Relaxed surfaces of Mg2C3 (C2/m)

Miller indices refer to the conventional cell with roughly a = 4.8 Å, b = 4.7 Å, c = 5.0 Å, beta = 103.9°. A slab's termination, or an adsorbate's site, needn't be the most stable one. Unless it was free, the lattice is the bulk crystal's, which may come from another functional.

A (20-1) slab (18 C and 12 Mg atoms), relaxed in r2SCAN:
30
Lattice="4.6781 0 0 2.3391 4.9901 0 0 0 26.6436" pbc="T T F"
C 4.678 4.197 7.181
C 2.339 0.504 7.424
Mg 2.339 3.867 7.361
Mg 4.678 2.162 7.838
C 2.339 1.763 7.856
C 2.339 4.806 9.462
Mg 4.678 4.577 9.596
C 4.678 1.083 9.848
Mg 2.339 2.624 10.043
C 4.678 2.359 10.21
C 2.339 0.376 11.801
Mg 4.678 0.101 11.977
C 2.339 1.647 12.167
Mg 4.678 3.205 12.339
C 2.339 2.924 12.514
C 4.678 0.92 14.13
Mg 2.339 0.639 14.305
C 4.678 2.197 14.477
Mg 2.339 3.743 14.667
C 4.678 3.468 14.843
C 2.339 1.485 16.433
Mg 4.678 1.22 16.601
C 2.339 2.761 16.796
Mg 4.678 4.257 17.048
C 2.339 4.028 17.181
Mg 2.339 1.682 18.806
C 4.678 2.081 18.788
C 4.678 3.34 19.22
Mg 2.339 4.967 19.283
C 4.678 4.638 19.462

A (010) slab (18 C and 12 Mg atoms), relaxed in r2SCAN:
30
Lattice="4.7735 0 0 1.2386 4.8562 0 0 0 26.0153" pbc="T T F"
C 0 0 7.073
C 4.101 1.143 7.132
C 1.911 3.713 7.132
Mg 1.852 1.506 7.22
Mg 4.16 3.35 7.22
C 2.387 0 9.497
C 1.743 1.157 9.504
Mg 4.234 1.448 9.494
Mg 1.778 3.408 9.494
C 4.269 3.699 9.504
C 0 0 11.839
C 4.134 1.158 11.838
Mg 1.844 1.466 11.837
Mg 4.168 3.39 11.837
C 1.879 3.698 11.838
C 2.387 0 14.176
C 1.747 1.158 14.177
Mg 4.231 1.466 14.178
Mg 1.781 3.39 14.178
C 4.265 3.698 14.177
C 0 0 16.518
C 4.13 1.157 16.512
Mg 1.847 1.448 16.522
Mg 4.165 3.408 16.522
C 1.883 3.699 16.512
Mg 4.239 1.506 18.795
Mg 1.774 3.35 18.795
C 2.387 0 18.942
C 1.714 1.143 18.883
C 4.298 3.713 18.883

A (001) slab (9 C and 6 Mg atoms), relaxed in r2SCAN:
15
Lattice="3.3418 0 0 -0.0674 3.3411 0 0 0 26.9616" pbc="T T F"
Mg 0.345 2.937 7.306
C 1.956 1.358 7.483
C 2.423 0.901 8.635
C 2.923 0.411 9.767
Mg 1.138 2.16 10.101
Mg 2.89 0.443 12.012
C 1.115 2.182 12.323
C 1.573 1.734 13.481
C 2.03 1.286 14.638
Mg 0.255 3.025 14.95
Mg 2.007 1.308 16.861
C 0.222 3.057 17.194
C 0.722 2.567 18.327
C 1.189 2.11 19.478
Mg 2.8 0.531 19.656

A (010) slab (27 C and 18 Mg atoms), relaxed in r2SCAN with the first 15 atoms held:
45
Lattice="4.7735 0 0 1.2386 4.8562 0 0 0 33.0325" pbc="T T F"
C 2.387 0 14.177
C 1.748 1.159 14.177
Mg 4.232 1.465 14.177
Mg 1.78 3.392 14.177
C 4.264 3.698 14.177
C 0 0 16.516
C 4.135 1.159 16.516
Mg 1.845 1.465 16.516
Mg 4.167 3.392 16.516
C 1.877 3.698 16.516
C 2.387 0 18.855
C 1.748 1.159 18.855
Mg 4.232 1.465 18.855
Mg 1.78 3.392 18.855
C 4.264 3.698 18.855
C 0 0 7.073
C 4.101 1.143 7.132
C 1.911 3.713 7.132
Mg 1.852 1.506 7.22
Mg 4.16 3.35 7.22
C 2.387 0 9.497
C 1.743 1.157 9.504
Mg 4.234 1.448 9.494
Mg 1.778 3.408 9.494
C 4.269 3.699 9.504
C 0 0 11.839
C 4.134 1.158 11.838
Mg 1.844 1.466 11.837
Mg 4.168 3.39 11.837
C 1.879 3.698 11.838
C 0 0 21.193
C 4.134 1.158 21.194
Mg 1.844 1.466 21.195
Mg 4.168 3.39 21.195
C 1.879 3.698 21.194
C 2.387 0 23.535
C 1.743 1.157 23.529
Mg 4.234 1.448 23.539
Mg 1.778 3.408 23.539
C 4.269 3.699 23.529
Mg 1.852 1.506 25.812
Mg 4.16 3.35 25.812
C 4.101 1.143 25.9
C 1.911 3.713 25.9
C 0 0 25.96
